Relaxed structures from a DFT study of the gas-phase protolysis IrF6 + CH3OH → Ir(CH3O)F5 + HF

They can include metastable forms and fragments. Learned potentials proposed many of the starting structures.

A free molecule (1 C, 5 F, 3 H, 1 Ir and 1 O atoms, quartet), relaxed in ωB97X-D3(BJ):
11
pbc="F F F"
Ir -0.107 -1.125 -0.024
C 0.319 1.731 -0.016
H -0.568 1.886 -0.653
H 0.019 1.793 1.044
H 1.107 2.459 -0.248
O 0.846 0.438 -0.269
F -0.716 -0.47 1.604
F 0.473 -1.796 -1.642
F -1.13 -2.649 0.247
F -1.573 -0.331 -0.841
F 1.33 -1.936 0.801

A free molecule (1 C, 5 F, 3 H, 1 Ir and 1 O atoms, doublet), relaxed in ωB97X-D3(BJ):
11
pbc="F F F"
Ir 0.704 -0.063 0.885
C -1.2 0.031 -1.277
H -0.504 -0.546 -1.913
H -0.946 1.103 -1.399
H -2.251 -0.167 -1.52
O -0.984 -0.301 0.073
F 2.36 0.194 1.674
F 0.711 -1.816 1.53
F 1.503 -0.634 -0.679
F 0.758 1.694 0.221
F -0.151 0.504 2.406

The reactants' complex (1 C, 6 F, 4 H, 1 Ir and 1 O atoms, quartet), relaxed in ωB97X-D3(BJ):
13
pbc="F F F"
Ir -1.43 0.566 0.648
F -0.523 -0.877 1.38
F 0.255 1.459 0.473
F -1.067 -0.314 -1.148
F -1.725 1.34 2.296
F -3.049 -0.363 0.805
F -2.236 1.935 -0.258
C 2.012 -0.695 -0.542
H 3.05 -0.948 -0.797
H 1.924 0.306 -0.039
H 1.547 -1.354 0.222
O 1.217 -0.613 -1.651
H 0.025 -0.443 -1.389
